Relaxed point defects in HfZrN (Pmn21)

Each is one defect in a periodic cell, named by the atoms that it adds and removes. Nearby atoms may have rearranged, and its site needn't be the most stable one. Unless it was free, the lattice is the bulk crystal's, which may come from another functional.

One N vacancy (Hf16N15Zr16), relaxed in r2SCAN:
47
Lattice="-6.5271 5.4908 5.2632 -6.5271 5.4908 -5.2632 -6.5271 -5.4908 -5.2632" pbc="T T T"
Hf -13.054 0.381 -9.079
N -11.436 1.331 -7.905
Zr -13.054 2.392 -6.726
Zr -9.793 2.385 -6.721
Hf -11.421 -0.359 -6.432
Hf -8.222 -0.344 -6.449
N -9.835 -1.34 -5.269
N -16.318 4.155 -5.274
N -13.054 4.156 -5.277
N -9.79 4.155 -5.274
Zr -8.231 -2.403 -4.063
Zr -14.684 3.093 -4.097
Zr -11.424 3.093 -4.097
Zr -8.154 3.12 -4.073
Hf -13.054 0.358 -3.792
Hf -9.775 0.358 -3.812
Hf -6.527 0.381 -3.822
Hf -13.054 5.843 -3.791
Hf -16.317 5.851 -3.796
Hf -9.791 5.851 -3.796
N -8.159 1.331 -2.65
N -4.895 1.331 -2.65
N -11.417 1.347 -2.637
N -14.674 6.83 -2.64
N -11.434 6.83 -2.64
N -8.145 6.821 -2.641
Zr -6.527 2.39 -1.458
Zr -9.788 7.876 -1.458
Zr -13.054 2.364 -1.434
Zr -9.804 2.39 -1.443
Zr -3.251 2.39 -1.443
Zr -13.054 7.85 -1.437
Hf -11.427 -0.37 -1.181
Hf -1.627 -0.37 -1.181
Hf -8.159 -0.35 -1.16
Hf -4.895 -0.35 -1.16
Hf -11.359 5.147 -1.186
Hf -8.161 5.131 -1.169
N -9.746 4.151 -0.006
N -6.527 4.157 -0.011
N -13.054 9.643 -0.01
Zr -11.35 3.088 1.2
Zr -8.159 3.1 1.182
Zr -4.896 3.1 1.182
Zr -11.427 8.611 1.191
Hf -9.806 5.849 1.452
N -8.164 6.837 2.626
